Relaxed surfaces of AsCrO3 (Pnma)

Miller indices refer to the conventional cell with roughly a = 5.8 Å, b = 7.3 Å, c = 4.9 Å. A slab's termination, or an adsorbate's site, needn't be the most stable one. Unless it was free, the lattice is the bulk crystal's, which may come from another functional.

A (001) slab (24 As, 24 Cr and 72 O atoms), relaxed in r2SCAN+U:
120
Lattice="7.4474 0 0 0 11.5232 0 0 0 28.1185" pbc="T T F"
O 4.246 4.181 7.188
O 6.925 4.181 7.188
O 4.246 9.942 7.188
O 6.925 9.942 7.188
O 1.862 0.266 7.335
O 1.862 6.028 7.335
As 5.586 3.104 7.548
As 5.586 8.866 7.548
As 1.862 2.088 7.556
As 1.862 7.849 7.555
Cr 3.743 5.688 8.113
Cr 7.428 5.688 8.113
Cr 3.743 11.45 8.113
Cr 7.428 11.45 8.113
O 0.454 1.867 8.658
O 3.27 1.867 8.658
O 0.454 7.629 8.658
O 3.27 7.629 8.658
O 5.586 0.29 8.758
O 5.586 6.052 8.758
O 5.586 3.121 9.468
O 5.586 8.883 9.468
O 0.539 4.642 9.642
O 3.185 4.642 9.642
O 0.539 10.403 9.642
O 3.185 10.403 9.642
Cr 3.741 2.867 10.313
Cr 7.43 2.867 10.313
As 1.862 5.751 10.309
Cr 3.741 8.629 10.313
Cr 7.43 8.629 10.313
As 1.862 11.513 10.309
As 5.586 5.754 10.544
As 5.586 11.515 10.544
O 4.195 1.038 11.102
O 6.976 1.038 11.102
O 1.862 2.582 11.121
O 4.195 6.799 11.102
O 6.976 6.799 11.102
O 1.862 8.343 11.121
O 4.208 3.927 12.099
O 6.963 3.927 12.099
O 1.862 5.463 12.083
O 4.208 9.689 12.099
O 6.963 9.689 12.099
O 1.862 11.224 12.083
As 5.586 2.875 12.696
As 5.586 8.637 12.696
As 1.862 2.856 12.912
Cr 3.727 5.737 12.855
Cr 7.444 5.737 12.855
As 1.862 8.618 12.912
Cr 3.727 11.499 12.855
Cr 7.444 11.499 12.855
O 5.586 0.257 13.615
O 0.486 1.797 13.556
O 3.238 1.797 13.556
O 5.586 6.018 13.615
O 0.486 7.558 13.556
O 3.238 7.558 13.556
O 5.586 3.138 14.505
O 5.586 8.9 14.505
O 0.486 4.674 14.558
O 3.238 4.674 14.558
O 0.486 10.436 14.558
O 3.238 10.436 14.558
As 1.862 5.735 15.204
As 1.862 11.496 15.204
Cr 3.727 2.856 15.263
Cr 7.444 2.856 15.263
Cr 3.727 8.617 15.263
Cr 7.444 8.617 15.263
As 5.586 5.756 15.423
As 5.586 11.517 15.423
O 4.209 1.048 16.022
O 6.962 1.048 16.022
O 1.862 2.579 16.032
O 4.209 6.809 16.022
O 6.962 6.809 16.022
O 1.862 8.341 16.032
O 4.195 3.914 17.019
O 6.976 3.914 17.019
O 1.862 5.46 16.993
O 4.195 9.676 17.019
O 6.976 9.676 17.019
O 1.862 11.222 16.993
As 5.586 2.87 17.576
As 5.586 8.632 17.576
As 1.862 2.871 17.807
Cr 3.745 5.747 17.803
Cr 7.427 5.747 17.803
As 1.862 8.632 17.807
Cr 3.745 11.509 17.803
Cr 7.427 11.509 17.803
O 0.54 1.761 18.474
O 3.183 1.761 18.474
O 0.54 7.522 18.474
O 3.183 7.522 18.474
O 5.586 0.236 18.65
O 5.586 5.997 18.65
O 5.586 3.168 19.362
O 5.586 8.93 19.362
O 0.457 4.744 19.451
O 3.267 4.744 19.451
O 0.457 10.505 19.451
O 3.267 10.505 19.451
Cr 3.745 2.805 20.009
Cr 7.426 2.805 20.009
Cr 3.745 8.567 20.009
Cr 7.426 8.567 20.009
As 5.586 0.22 20.571
As 1.862 4.969 20.557
As 5.586 5.981 20.571
As 1.862 10.731 20.557
O 1.862 3.148 20.783
O 1.862 8.909 20.783
O 4.246 1.294 20.931
O 6.925 1.294 20.931
O 4.246 7.056 20.931
O 6.925 7.056 20.931
